Relaxed structures: amorphous SiO2/HfO2 with an oxide layer of 75% Ba and 25% P

Each slab has the added oxide between SiO2 below and HfO2 above. Learned potentials melted, quenched and relaxed it. DFT then relaxed only its middle, for up to 12 steps.

A slab (Ba6Hf24O107P2Si24), relaxed in r2SCAN:
163
Lattice="10.5 0 0 0 10.5 0 0 0 30" pbc="T T F"
O 8.869 8.301 5.372
O 10.175 5.834 5.494
O 0.759 0.532 5.63
O 6.502 7.397 5.62
O 6.655 10.052 5.623
O 0.396 3.266 5.676
O 6.299 2.237 5.759
O 8.28 4 5.774
O 0.887 8.255 5.934
Si 7.415 8.677 6.017
Si 10.03 7.358 6.06
Si 9.808 4.388 6.168
O 5.803 4.938 6.172
Si 6.811 3.659 6.366
Si 0.844 1.93 6.481
Si 6.358 0.833 6.604
Si 0.954 9.727 6.616
Si 6.037 6.415 6.815
O 2.39 1.992 7.043
O 4.859 0.7 7.32
O 2.43 9.941 7.284
O 7.738 0.859 7.502
O 4.779 7.23 7.457
O 9.678 7.114 7.624
O 10.159 9.803 7.638
O 10.222 1.77 7.68
O 7.6 8.695 7.659
Si 3.263 0.778 7.754
O 9.866 4.404 7.783
O 6.827 3.411 7.962
O 7.197 6.24 7.974
Si 9.21 0.554 8.149
Si 8.287 7.394 8.392
O 2.878 5.903 8.524
O 4.265 3.652 8.781
Si 3.914 7.117 8.8
O 1.514 3.756 9.105
Si 5.802 3.404 9.179
Si 0.105 4.529 9.193
O 2.966 8.325 9.307
O 3.168 0.867 9.361
Si 2.972 4.486 9.366
O 0.439 6.074 9.589
O 8.989 0.508 9.777
O 5.998 1.962 9.863
O 8.732 7.55 9.944
O 4.949 6.909 10.069
O 6.304 4.509 10.244
O 9.595 4.135 10.446
Si 10.21 7.132 10.539
Si 2.404 8.335 10.818
O 3.199 4.662 10.903
O 0.778 8.287 10.86
Si 2.961 0.791 10.962
Si 8.612 0.437 11.383
Si 5.87 1.58 11.42
O 2.8 9.734 11.473
O 1.729 1.527 11.603
O 6.973 0.422 11.654
O 4.349 1.2 11.71
Si 4.685 6.896 11.69
Si 6.264 4.461 11.845
O 3.047 7.215 11.823
Si 9.275 4.82 11.883
O 9.877 6.351 11.945
O 9.061 1.817 12.176
O 9.243 9.701 12.158
O 6.119 2.927 12.346
O 7.724 5.053 12.291
O 5.145 5.47 12.432
O 5.467 7.979 12.549
Ba 2.184 3.637 12.846
O 9.966 4.016 13.101
Ba 7.884 7.906 13.372
Ba 0.975 10.169 13.465
Si 9.426 2.513 13.602
O 3.648 0.292 14.419
O 0.141 1.86 14.389
O 8.146 2.77 14.568
Ba 4.418 8.077 14.96
O 9.985 8.501 15.218
O 2.658 3.6 15.29
O 6.679 7.247 15.63
O 5.147 2.022 15.732
P 4.165 0.711 15.774
O 1.251 6.775 15.779
O 6.221 4.465 15.908
Hf 7.148 2.568 16.215
Hf 4.215 4.066 16.244
P 10.411 7.436 16.186
O 9.3 6.383 16.432
O 5.066 10.146 16.409
O 3.728 5.978 16.515
O 3.011 1.008 16.736
Ba 0.898 2.534 16.785
Hf 7.313 5.957 16.849
O 8.378 1.183 16.874
O 0.377 7.985 17.608
Hf 2.243 6.545 17.675
O 7.73 3.82 17.815
O 3.938 3.305 18.006
O 0.915 5.108 18.189
O 3.219 8.183 18.492
O 7.232 9.222 18.503
O 10.425 0.064 18.628
Hf 8.263 0.416 18.676
O 6.766 6.463 18.677
Ba 4.272 0.164 18.9
O 6.628 1.568 19.036
O 3.58 5.705 19.245
Hf 0.12 8.67 19.569
O 2.158 2.06 19.66
Hf 7.365 3.304 19.719
Hf 3.483 3.752 19.827
O 9.292 7.106 19.756
O 9.109 1.945 19.873
Hf 7.284 7.91 19.896
Hf 0.077 5.497 19.979
O 1.448 7.146 20.073
Hf 0.516 1.176 20.205
Hf 3.572 7.378 20.25
O 5.439 3.863 20.461
O 8.906 4.444 20.492
O 5.314 8.464 20.491
O 8.9 9.515 20.471
O 1.576 9.828 20.504
O 1.716 4.413 20.621
O 0.09 0.504 22.125
O 3.594 0.5 22.124
O 7.098 0.503 22.128
O 0.094 5.755 22.137
O 3.596 5.75 22.134
O 7.101 5.752 22.133
O 0.097 3.228 22.333
O 3.593 3.224 22.322
O 7.099 3.226 22.328
O 0.098 8.475 22.325
O 3.599 8.473 22.319
O 7.102 8.475 22.322
Hf 1.847 4.342 22.62
Hf 5.346 4.341 22.614
Hf 8.848 4.344 22.621
Hf 1.848 9.59 22.604
Hf 5.35 9.591 22.608
Hf 8.849 9.594 22.611
Hf 0.096 1.752 23.715
Hf 3.594 1.752 23.71
Hf 7.096 1.755 23.715
Hf 0.099 7.008 23.72
Hf 3.6 7.006 23.714
Hf 7.101 7.006 23.715
O 1.844 0.459 24.075
O 5.346 0.459 24.081
O 8.846 0.462 24.085
O 1.848 2.901 24.147
O 5.343 2.901 24.137
O 8.845 2.903 24.147
O 1.848 5.713 24.091
O 5.351 5.711 24.085
O 8.848 5.714 24.095
O 1.851 8.156 24.138
O 5.35 8.153 24.136
O 8.85 8.158 24.142

A slab (Ba6Hf24O107P2Si24), relaxed in r2SCAN:
163
Lattice="10.5 0 0 0 10.5 0 0 0 30" pbc="T T F"
O 4.819 0.511 5.372
O 2.461 5.691 5.536
O 5.513 8.206 5.524
O 1.726 8.403 5.639
O 7.354 10.024 5.64
O 10.147 10.12 5.612
O 2.208 0.648 5.7
O 3.628 3.132 5.726
O 5.112 5.533 5.713
O 7.657 6.452 5.678
O 10.402 6.494 5.906
Si 3.611 1.467 6.049
Si 5.764 9.775 5.968
Si 3.704 4.766 6.139
Si 6.106 6.777 6.116
Si 1.202 9.896 6.119
Si 1.471 6.856 6.174
Si 8.765 9.824 6.457
Si 8.962 6.721 6.648
O 8.879 8.307 7.053
O 8.666 0.412 7.647
O 3.866 1.414 7.649
O 5.441 9.821 7.575
O 6.324 6.992 7.722
O 1.096 9.805 7.723
O 8.414 3.063 7.794
O 3.632 4.993 7.76
O 1.766 6.825 7.783
O 8.94 5.704 7.928
Si 7.987 1.631 8.444
Si 5.03 0.634 8.466
O 6.371 1.542 8.516
Si 3.048 6.274 8.604
Si 8.961 4.293 8.724
O 4.09 7.516 8.803
O 0.761 1.495 8.993
O 0.04 3.918 9.085
Si 5.603 7.044 9.167
Si 0.997 10.406 9.233
O 5.602 5.474 9.608
O 4.925 0.015 9.924
O 8.801 1.788 9.856
Si 10.37 2.438 9.929
O 2.405 10.401 10.031
O 8.056 4.517 10.056
O 2.595 5.877 10.118
O 10.397 9.63 10.068
Ba 10.144 7.212 10.336
O 6.262 7.802 10.429
Si 6.528 4.729 10.681
Si 3.695 0.206 10.93
O 5.811 3.402 11.134
O 3.842 1.738 11.459
O 0.109 2.544 11.471
Si 2.339 6.193 11.743
O 1.959 7.811 11.78
O 6.902 5.694 11.925
Si 6.791 7.348 11.966
O 1 5.428 12.131
O 8.253 7.934 12.108
O 3.759 9.73 12.187
Si 4.995 2.6 12.325
Ba 9.356 10.341 12.458
O 3.671 6.03 12.682
O 6.153 1.657 12.939
Si 2.461 8.976 12.882
Ba 9.319 4.319 12.966
O 5.702 7.614 13.143
O 1.292 9.996 13.181
Ba 1.881 2.167 13.266
O 4.19 3.361 13.435
O 8.631 1.883 13.623
Si 4.337 7.015 13.834
O 3.214 8.157 14.086
Si 7.159 1.956 14.219
O 7.066 3.662 14.62
O 4.681 6.337 15.298
O 2.826 1.383 15.407
O 6.636 1.161 15.473
O 9.377 4.011 15.627
O 0.049 1.332 15.854
P 7.868 4.332 15.855
O 7.528 5.768 15.992
Ba 4.577 2.973 16.166
Si 1.607 1.21 16.419
P 4.584 6.533 16.914
O 7.555 3.358 17.032
O 1.524 2.728 17.183
O 3.102 6.712 17.187
O 1.754 10.338 17.218
Hf 9.798 2.582 17.266
O 5.532 7.67 17.378
O 5.179 5.282 17.605
Ba 6.676 10.178 17.583
O 5.528 1.818 18.529
O 10.281 4.087 18.528
O 8.397 1.638 18.619
O 8.099 8.249 18.744
O 0.461 8.414 18.848
O 0.3 1.388 18.879
O 2.569 4.892 19.046
O 7.814 4.955 19.03
Hf 6.93 6.7 18.954
Hf 1.83 6.894 19.03
O 3.016 8.55 18.993
O 2.877 1.455 19.073
Hf 6.99 3.075 19.088
Hf 1.621 10.156 19.188
Hf 1.565 3.084 19.305
O 5.323 6.741 20.148
O 5.382 10.137 20.052
O 0.169 6.393 20.21
Hf 4.39 1.448 20.289
O 5.417 3.504 20.346
Hf 9.422 8.425 20.313
Hf 9.471 4.817 20.367
Hf 4.059 4.957 20.448
Hf 9.456 1.273 20.455
Hf 4.29 8.587 20.492
O 0.181 10.118 20.66
O 8.082 3.028 20.829
O 0.182 3.157 20.809
O 2.853 6.744 20.843
O 8.107 6.725 20.827
O 8.209 10.155 20.848
O 2.957 3.202 20.907
O 2.952 10.2 20.914
O 4.051 1.425 22.511
O 9.303 1.426 22.529
O 4.046 4.924 22.511
O 9.298 4.929 22.529
O 4.052 8.438 22.512
O 9.307 8.435 22.529
O 1.521 1.425 22.716
O 6.777 1.428 22.721
O 1.518 4.924 22.712
O 6.773 4.929 22.715
O 1.524 8.427 22.717
O 6.778 8.43 22.721
Hf 2.634 3.175 22.995
Hf 7.888 3.178 23.011
Hf 2.633 6.676 22.994
Hf 7.888 6.678 23.012
Hf 2.638 10.177 22.998
Hf 7.893 10.179 23.015
Hf 0.055 1.423 24.112
Hf 5.298 1.427 24.102
Hf 0.052 4.923 24.111
Hf 5.296 4.927 24.099
Hf 0.057 8.425 24.112
Hf 5.301 8.43 24.1
O 1.2 3.174 24.53
O 4.003 3.179 24.468
O 6.443 3.18 24.529
O 9.257 3.177 24.485
O 1.2 6.672 24.527
O 4.004 6.679 24.463
O 6.443 6.678 24.531
O 9.258 6.678 24.485
O 1.204 10.175 24.532
O 4.007 10.182 24.473
O 6.447 10.177 24.534
O 9.261 10.178 24.491

A slab (Ba6Hf24O107P2Si24), relaxed in r2SCAN:
163
Lattice="10.5 0 0 0 10.5 0 0 0 30" pbc="T T F"
O 3.032 5.545 5.337
O 3.666 2.724 5.413
O 1.016 7.548 5.371
O 8.821 7.913 5.638
O 10.329 9.98 5.562
O 4.324 0.111 5.798
O 6.169 8.656 5.761
O 1.853 0.997 5.944
O 6.963 6.157 6.001
Si 2.386 6.914 6.018
O 3.54 8.05 5.999
Si 10.304 8.427 6.04
O 9.912 2.078 6.058
Si 3.625 4.202 6.103
Si 3.38 1.358 6.265
Si 7.364 7.682 6.305
Si 4.714 9.126 6.343
Si 0.332 0.782 6.38
O 7.902 3.769 6.49
O 5.187 4.408 6.47
O 10.488 4.592 6.782
Si 6.7 4.818 6.847
Si 9.413 3.357 6.925
O 2.556 3.998 7.326
O 1.871 6.428 7.502
Si 1.29 4.928 7.738
O 10.494 8.426 7.67
O 3.558 1.579 7.872
O 7.48 7.823 7.904
O 4.841 9.188 7.944
O 0.295 0.471 7.984
O 9.469 2.91 8.486
O 6.757 5.049 8.459
Si 10.331 9.633 8.759
O 4.723 3.605 9.086
Si 4.121 2.131 9.264
O 0.812 4.617 9.268
Si 7.566 8.463 9.391
O 8.837 9.501 9.408
Si 4.95 9.97 9.355
O 5.308 1.045 9.514
Si 5.927 4.479 9.7
Si 10.202 3.496 9.806
O 6.31 9.328 9.944
O 0.902 9.301 9.957
O 3.538 9.737 10.052
O 3.044 2.201 10.417
O 5.397 5.814 10.461
O 0.44 2.294 10.576
O 7.585 7.385 10.614
O 6.794 3.648 10.746
O 9.198 4.282 10.791
Si 2.196 9.556 10.94
Si 1.8 1.993 11.478
Si 6.375 6.628 11.474
O 1.834 0.382 11.786
O 2.588 8.261 11.854
Si 7.958 4.092 11.954
O 5.335 7.621 12.27
O 7.255 5.579 12.355
O 1.963 3.035 12.645
Ba 0.837 5.422 12.568
O 3.337 5.826 12.586
Ba 7.421 10.293 12.613
Si 3.715 7.352 12.694
O 7.351 2.829 12.914
O 5.029 0.781 12.987
Ba 4.689 3.553 13.096
O 9.22 4.117 13.225
O 9.222 1.233 13.698
Si 8.694 2.706 13.963
O 3.471 7.806 14.249
O 9.139 8.745 14.309
Si 4.866 0.37 14.51
O 1.098 8.97 14.841
O 5.574 5.145 14.902
O 0.027 6.683 14.857
O 3.386 10.283 14.888
P 10.256 8.152 15.141
O 6.185 10.164 15.075
Si 2.694 8.892 15.215
O 4.629 1.827 15.356
O 8.516 2.993 15.521
Ba 7.842 5.463 15.624
Ba 8.453 0.384 16.153
Ba 3.799 5.866 16.191
O 9.911 8.427 16.638
O 2.916 8.373 16.709
P 4.56 2.423 16.761
O 3.328 3.35 16.763
O 5.96 3.021 16.958
O 4.268 1.55 18.009
O 4.843 6.996 18.441
O 8.283 1.916 18.537
O 1.142 7.154 18.528
O 8.07 7.153 18.494
O 1.062 1.926 18.562
O 1.115 4.418 18.608
O 8.233 4.443 18.562
O 1.145 9.659 18.622
O 8.074 9.667 18.569
O 4.699 9.521 18.692
Hf 9.931 8.331 18.757
Hf 2.844 8.403 18.762
Hf 2.757 3.158 18.886
Hf 6.602 3.224 18.891
O 4.665 4.18 18.862
Hf 9.933 3.107 19.031
Hf 6.399 8.309 19.016
Hf 4.606 0.441 20.088
Hf 1.14 0.513 20.095
Hf 8.163 0.497 20.09
O 6.286 1.636 20.079
Hf 1.169 5.829 20.09
Hf 4.668 5.76 20.114
Hf 8.177 5.832 20.109
O 2.962 6.924 20.224
O 2.963 1.674 20.252
O 9.891 6.941 20.295
O 9.896 1.683 20.455
O 6.41 6.942 20.471
O 2.878 9.655 20.536
O 9.867 9.651 20.485
O 2.818 4.415 20.562
O 6.52 4.422 20.564
O 9.891 4.414 20.58
O 6.432 9.659 20.594
O 1.148 0.31 22.235
O 4.655 0.312 22.23
O 8.158 0.306 22.238
O 1.145 5.557 22.235
O 4.654 5.557 22.231
O 8.15 5.556 22.235
O 1.149 3.033 22.423
O 4.652 3.036 22.424
O 8.149 3.029 22.424
O 1.153 8.285 22.426
O 4.657 8.287 22.415
O 8.159 8.282 22.426
Hf 2.899 4.153 22.716
Hf 6.403 4.153 22.718
Hf 9.898 4.152 22.716
Hf 2.906 9.405 22.713
Hf 6.409 9.405 22.713
Hf 9.906 9.405 22.724
Hf 1.151 1.568 23.816
Hf 4.653 1.57 23.813
Hf 8.151 1.568 23.819
Hf 1.15 6.819 23.815
Hf 4.653 6.822 23.808
Hf 8.152 6.817 23.817
O 2.907 0.281 24.18
O 6.403 0.281 24.182
O 9.906 0.28 24.195
O 2.9 2.721 24.244
O 6.401 2.722 24.248
O 9.899 2.72 24.244
O 2.901 5.533 24.181
O 6.403 5.531 24.187
O 9.9 5.528 24.187
O 2.906 7.972 24.238
O 6.401 7.972 24.238
O 9.903 7.97 24.251

A slab (Ba6Hf24O107P2Si24), relaxed in r2SCAN:
163
Lattice="10.5 0 0 0 10.5 0 0 0 30" pbc="T T F"
O 9.397 2.346 5.268
O 0.727 4.237 5.302
O 8.346 4.826 5.275
O 1.41 1.772 5.738
Si 9.644 3.925 5.67
O 10.32 10.194 5.759
O 3.377 3.662 5.946
O 6.551 6.678 5.882
Si 10.37 1.303 6.054
Si 1.814 3.294 6.148
O 2.364 9.515 6.263
Si 7.235 5.285 6.392
O 6.019 4.172 6.537
O 4.699 8.564 6.487
Si 0.819 9.331 6.714
O 4.219 6.012 6.807
Si 4.443 4.417 6.929
Si 5.361 7.169 6.874
O 0.429 7.787 7.042
O 9.6 4.135 7.257
Si 3.451 9.07 7.391
O 9.992 1.498 7.636
O 1.483 3.366 7.746
O 7.773 5.666 7.901
O 2.749 7.837 8.229
O 0.869 9.965 8.214
Si 0.24 4.218 8.375
Si 1.226 7.245 8.391
O 5.928 7.349 8.402
O 4.053 10.207 8.394
O 4.112 3.984 8.454
O 0.948 5.666 8.487
Si 10.428 0.563 8.889
Si 7.256 6.691 9.031
O 9.003 0.031 9.396
O 6.43 0.608 9.451
O 8.222 7.87 9.604
Si 4.826 0.379 9.674
O 9.953 3.809 9.731
O 0.518 7.634 9.756
O 4.331 1.9 10.014
Si 3.817 3.456 9.986
O 0.762 1.213 10.079
Si 7.786 0.556 10.318
O 6.959 5.718 10.276
O 2.285 3.266 10.576
O 8.238 2.032 10.902
O 4.677 9.826 10.888
O 4.402 4.607 10.996
O 2.266 8.943 10.992
Si 9.286 3.268 11.11
Si 8.517 8.474 11.102
Si 0.901 8.11 11.236
Si 1.412 2.072 11.282
O 7.636 9.824 11.395
O 10.013 8.996 11.498
O 4.318 7.274 11.698
Si 3.714 8.809 11.719
Si 7.499 5.74 11.79
O 8.585 4.507 11.937
O 0.1 2.819 11.994
O 8.186 7.198 12.097
Si 4.608 5.726 12.194
O 2.162 1.161 12.351
O 1.023 7.131 12.453
O 6.18 5.571 12.697
O 3.481 9.408 13.195
O 3.703 5.398 13.477
Si 2.848 0.374 13.686
Ba 0.757 5.079 13.709
O 4.133 1.25 14.068
Ba 10.245 9.163 14.302
O 1.771 0.121 14.818
O 9.007 0.805 14.953
Si 3.893 5.122 15.153
O 4.874 3.808 15.3
O 9.805 6.511 15.326
O 2.391 4.709 15.531
O 6.598 0.169 15.586
Hf 5.223 1.852 15.581
P 7.889 0.994 15.937
O 7.282 2.452 15.866
O 4.639 6.317 15.922
Ba 6.842 4.983 16.57
P 9.901 7.046 16.787
O 10.132 8.56 16.751
Ba 4.882 8.974 17.09
O 4.42 1.283 17.171
O 8.347 0.698 17.366
O 8.526 6.687 17.447
Ba 1.237 3.748 17.519
O 0.609 6.362 17.468
Ba 0.904 0.225 17.945
O 3.189 10.077 18.852
O 9.625 2.256 19.133
O 2.738 2.359 19.144
O 6.233 2.514 19.138
O 2.737 5.077 19.143
O 6.275 5.254 19.137
O 5.992 7.742 19.135
O 6.146 10.439 19.089
O 9.763 5.039 19.247
O 2.771 7.556 19.277
Hf 4.413 1.153 19.39
Hf 7.834 1.264 19.363
O 9.801 7.626 19.457
Hf 8.117 6.313 19.627
Hf 1.018 6.365 19.638
Hf 4.446 6.306 19.683
O 0.919 10.005 20.359
O 8.206 10.115 20.495
Hf 9.802 3.563 20.737
Hf 2.767 9.069 20.659
Hf 6.205 9.058 20.666
Hf 2.681 3.601 20.756
Hf 6.243 3.778 20.754
Hf 9.827 8.973 20.883
O 1.012 4.873 20.978
O 4.494 4.874 21.03
O 7.998 4.85 21.005
O 4.48 10.186 20.99
O 7.926 2.319 21.173
O 4.498 2.358 21.151
O 4.505 7.627 21.221
O 7.882 7.631 21.193
O 0.984 2.419 21.273
O 1.067 7.621 21.279
O 2.738 3.519 22.875
O 6.238 3.521 22.876
O 9.732 3.523 22.878
O 2.737 8.771 22.887
O 6.239 8.773 22.889
O 9.731 8.774 22.89
O 2.739 0.992 23.073
O 6.24 0.993 23.076
O 9.739 0.994 23.076
O 2.74 6.245 23.079
O 6.242 6.246 23.081
O 9.74 6.247 23.083
Hf 0.989 2.108 23.359
Hf 4.491 2.107 23.359
Hf 7.989 2.111 23.361
Hf 0.99 7.36 23.373
Hf 4.492 7.359 23.372
Hf 7.989 7.363 23.376
Hf 2.74 4.77 24.462
Hf 6.241 4.77 24.464
Hf 9.74 4.771 24.465
Hf 2.74 10.026 24.468
Hf 6.24 10.025 24.47
Hf 9.739 10.027 24.471
O 0.989 3.477 24.829
O 4.49 3.476 24.831
O 7.988 3.478 24.836
O 0.987 8.731 24.843
O 4.489 8.73 24.844
O 0.991 0.673 24.89
O 4.489 0.673 24.891
O 7.99 0.674 24.893
O 0.993 5.918 24.896
O 4.49 5.917 24.894
O 7.991 5.919 24.897
O 7.987 8.731 24.851

A slab (Ba6Hf24O107P2Si24), relaxed in r2SCAN:
163
Lattice="10.5 0 0 0 10.5 0 0 0 30" pbc="T T F"
O 6.332 1.3 5.246
O 9.19 0.723 5.266
O 3.861 0.31 5.409
O 1.359 10.039 5.492
O 3.289 8.157 5.673
O 3.444 5.372 5.825
Si 7.74 1.018 6.02
Si 10.483 0.13 6.137
Si 4.929 1.329 6.099
Si 2.856 9.693 6.055
O 4.402 2.863 6.179
Si 3.821 6.833 6.452
O 5.456 6.79 6.469
O 7.414 4.981 6.738
O 1.947 3.514 6.824
Si 3.469 4.04 6.775
O 8.003 7.577 6.835
O 7.447 10.14 6.802
O 0.426 1.409 7.007
O 7.867 2.301 7.006
O 9.841 3.925 6.973
O 9.927 9.384 7.011
Si 6.879 6.454 7.163
Si 0.567 2.962 7.399
Si 8.284 3.799 7.434
Si 8.409 9.022 7.44
O 5.157 0.792 7.633
O 3.045 9.826 7.685
O 3.082 6.84 7.93
O 3.98 4.497 8.28
O 5.314 8.679 8.453
Si 4.472 10.071 8.459
O 6.716 6.516 8.783
O 0.556 2.949 9.017
O 8.104 3.951 9.026
O 8.279 9.181 9.032
Si 3.488 5.8 9.104
Si 5.718 7.51 9.54
O 5.476 2.927 9.748
O 4.315 0.25 9.9
Si 7.071 3.261 10.099
O 2.396 5.292 10.114
O 4.501 6.614 10.065
O 7.639 1.757 10.309
O 2.964 2.369 10.449
Si 1.312 2.583 10.42
Si 4.506 1.79 10.471
Si 7.899 8.922 10.618
O 6.512 8.101 10.778
O 0.5 1.297 10.958
O 0.445 6.549 10.991
Si 1.463 5.373 11.405
O 9.016 8.086 11.417
O 0.915 9.268 11.359
O 1.003 3.812 11.486
O 7.153 4.016 11.537
O 7.563 10.133 11.605
Si 7.073 1.141 11.704
Si 0.089 7.939 11.745
O 5.432 1.403 11.798
Si 0.819 0.228 12.15
O 2.074 0.748 12.945
O 7.797 1.88 12.926
O 2.067 5.769 12.871
Si 7.817 3.511 12.988
O 10.003 0.075 13.171
O 9.167 4.258 13.272
O 0.329 7.662 13.333
O 6.677 3.799 14.149
Si 1.499 6.741 14.129
Ba 1.124 3.359 14.296
Ba 8.456 6.543 14.324
P 9.98 0.267 14.765
O 2.616 7.631 14.864
Ba 3.26 10.386 14.859
O 9.989 1.714 15.13
O 0.623 5.867 15.178
O 8.611 10.106 15.215
O 0.677 9.978 15.292
O 3.217 2.301 15.452
O 5.955 5.629 15.565
P 6.678 4.286 15.662
O 8.087 4.5 16.134
O 8.748 7.822 16.446
O 5.888 3.252 16.504
Si 8.368 9.36 16.73
Ba 4.316 6.824 16.887
Ba 0.759 8.018 16.971
Hf 3.997 2.677 17.142
O 6.887 9.648 17.334
O 3.231 4.488 17.414
O 9.546 10.004 17.677
O 3.435 0.733 17.85
Ba 9.727 4.777 18.172
O 1.747 6.459 18.888
O 4.65 8.566 19.113
O 7.902 3.298 19.248
O 1.393 3.544 19.224
O 7.765 5.939 19.194
O 4.676 3.271 19.263
O 4.785 5.884 19.284
O 1.275 9.176 19.349
O 8.27 8.49 19.416
Hf 6.518 9.612 19.39
Hf 2.907 4.872 19.456
Hf 3.212 10.074 19.498
Hf 9.758 9.914 19.682
Hf 6.399 4.651 19.768
O 7.887 0.431 20.118
O 5.123 0.453 20.087
O 10.242 1.26 20.223
O 10.098 6.336 20.64
O 2.707 1.096 20.696
Hf 1.279 7.443 20.736
Hf 8.378 2.262 20.8
Hf 8.234 7.068 20.822
Hf 4.538 2.151 20.91
Hf 1.179 2.491 20.855
Hf 4.698 7.275 20.883
O 2.926 6.209 21.098
O 6.396 8.583 21.218
O 6.422 3.163 21.321
O 3.006 3.566 21.317
O 6.405 5.967 21.313
O 3.094 8.759 21.271
O 9.941 3.477 21.384
O 10.042 8.796 21.353
O 1.224 2.279 22.98
O 4.721 2.28 22.982
O 8.223 2.279 22.981
O 1.224 7.53 22.984
O 4.721 7.529 22.985
O 8.22 7.531 22.985
O 1.221 4.801 23.173
O 4.722 4.802 23.178
O 8.223 4.802 23.176
O 1.222 10.051 23.175
O 4.725 10.054 23.174
O 8.221 10.051 23.179
Hf 2.971 3.683 23.466
Hf 6.472 3.684 23.466
Hf 9.972 3.683 23.465
Hf 2.973 8.934 23.468
Hf 6.471 8.932 23.471
Hf 9.972 8.933 23.47
Hf 1.223 1.018 24.562
Hf 4.723 1.018 24.563
Hf 8.223 1.017 24.564
Hf 1.222 6.267 24.563
Hf 4.721 6.267 24.567
Hf 8.222 6.267 24.564
O 2.971 2.307 24.938
O 6.473 2.302 24.933
O 9.972 2.303 24.934
O 2.972 7.558 24.941
O 6.469 7.553 24.941
O 9.972 7.554 24.939
O 2.969 5.116 24.992
O 6.473 5.112 24.995
O 9.973 5.114 24.993
O 2.973 10.368 24.991
O 6.471 10.361 25
O 9.973 10.364 24.996

A slab (Ba6Hf24O107P2Si24), relaxed in r2SCAN:
163
Lattice="10.5 0 0 0 10.5 0 0 0 30" pbc="T T F"
O 3.067 4.83 5.357
O 4.667 7.1 5.425
O 5.625 4.54 5.476
O 2.52 8.545 5.552
O 5.421 1.825 5.737
O 1.335 2.779 5.766
O 0.708 10.421 5.809
Si 4.436 5.567 5.871
O 0.04 7.7 5.886
O 4.965 9.688 5.869
O 9.241 5.176 5.997
O 7.597 3.036 6.236
Si 4.02 8.399 6.161
O 3.071 0.876 6.258
Si 5.995 3.208 6.341
Si 1.106 8.886 6.269
Si 1.522 1.25 6.372
Si 2.011 4.146 6.399
Si 4.64 0.647 6.503
Si 10.241 6.297 6.664
O 1.077 5.396 6.853
Si 8.636 4.002 6.966
O 4.352 5.691 7.491
O 9.753 3.099 7.707
O 2.792 3.655 7.752
O 3.855 8.33 7.791
O 1.115 1.322 7.917
O 5.402 3.393 7.866
O 1.316 8.785 7.896
O 5.012 0.699 8.087
O 7.817 4.798 8.123
O 9.558 6.74 8.084
Si 4.153 4.334 8.35
Si 10.461 2.067 8.725
Si 2.661 8.774 8.813
Si 8.626 5.834 9.052
O 9.396 0.971 9.324
O 2.904 10.264 9.365
Si 4.245 0.62 9.503
O 4.363 4.599 9.871
O 7.576 6.685 9.886
O 0.53 2.874 9.997
O 9.508 4.989 10.098
O 2.76 7.836 10.128
O 3.775 1.989 10.264
O 5.356 10.463 10.494
Ba 6.349 3.281 10.594
O 5.363 7.438 10.817
Si 9.245 0.451 10.866
Si 0.148 4.171 10.891
O 8.211 9.719 11.024
O 1.474 5.053 11.068
Si 6.717 6.663 11.273
Si 3.858 7.662 11.32
O 0.15 10.495 11.505
O 8.594 1.707 11.712
Si 3.366 2.173 11.87
O 6.591 5.258 11.995
Si 5.045 10.279 12.085
O 3.962 9.057 12.236
O 1.976 1.553 12.277
O 3.425 3.718 12.323
O 10.014 3.767 12.323
Si 2.495 5.096 12.345
O 3.415 6.447 12.262
O 7.501 7.578 12.382
Si 7.798 9.164 12.517
O 4.534 1.248 12.57
Si 0.91 0.474 12.893
O 6.371 9.918 12.921
Si 9.253 2.502 13.032
O 10.344 1.469 13.68
O 1.647 5.278 13.669
O 8.811 9.425 13.687
O 1.522 9.821 13.768
O 8.146 2.883 14.089
Ba 0.257 7.606 14.274
Ba 6.996 5.268 14.726
O 4.821 3.508 15.098
O 5.02 0.915 15.31
Ba 3.754 9.037 15.418
Ba 7.758 0.5 15.472
Ba 2.312 4.471 15.859
P 4.819 2.269 15.971
O 9.161 6.638 16.016
O 5.768 7.213 16.119
O 2.297 7.086 16.345
O 10.156 9.324 16.419
O 1.884 0.247 16.608
O 10.055 1.304 16.849
O 3.486 2.295 16.799
P 0.426 0.009 16.933
O 6.016 2.387 16.992
Hf 9.144 7.456 17.72
O 7.561 8.712 17.886
Hf 5.835 7.225 18.007
O 4.065 8.29 18.143
O 1.228 5.183 18.176
O 4.313 5.69 18.322
Hf 2.421 6.922 18.269
O 4.377 0.304 18.441
O 7.669 6.083 18.37
O 0.559 7.768 18.483
O 0.547 10.464 18.529
O 7.728 0.861 18.59
Hf 2.64 1.39 18.551
Hf 9.608 1.643 18.918
Hf 5.834 1.725 18.927
O 1.042 2.531 19.186
O 9.158 3.488 19.322
O 3.915 2.709 19.381
O 6.322 3.46 19.714
Hf 0.672 4.448 19.87
O 5.971 8.429 19.904
Hf 4.161 9.384 19.94
Hf 7.619 9.589 19.856
Hf 4.412 4.572 19.975
Hf 7.776 4.883 19.972
O 9.219 8.417 19.997
O 2.461 8.203 20.106
Hf 0.618 9.097 20.086
O 2.523 0.311 20.329
O 2.514 5.345 20.43
O 5.979 0.433 20.498
O 9.54 0.449 20.492
O 9.62 5.668 20.48
O 5.981 5.783 20.52
O 0.762 4.443 22.11
O 4.259 4.441 22.111
O 7.759 4.442 22.11
O 0.76 9.693 22.108
O 4.259 9.691 22.109
O 7.76 9.692 22.107
O 0.762 1.72 22.303
O 4.261 1.719 22.304
O 7.76 1.719 22.302
O 0.761 6.97 22.303
O 4.261 6.968 22.306
O 7.761 6.968 22.302
Hf 2.51 0.606 22.593
Hf 6.01 0.606 22.592
Hf 9.511 0.607 22.591
Hf 2.51 5.855 22.595
Hf 6.01 5.855 22.595
Hf 9.511 5.856 22.594
Hf 0.761 3.191 23.692
Hf 4.261 3.191 23.694
Hf 7.761 3.191 23.693
Hf 0.761 8.443 23.693
Hf 4.262 8.441 23.694
Hf 7.761 8.442 23.69
O 2.512 2.044 24.117
O 6.011 2.046 24.117
O 9.51 2.044 24.116
O 2.508 4.486 24.07
O 6.01 4.487 24.069
O 9.51 4.485 24.066
O 2.511 7.295 24.119
O 6.012 7.297 24.116
O 9.511 7.295 24.118
O 2.508 9.736 24.067
O 6.011 9.737 24.066
O 9.509 9.736 24.064
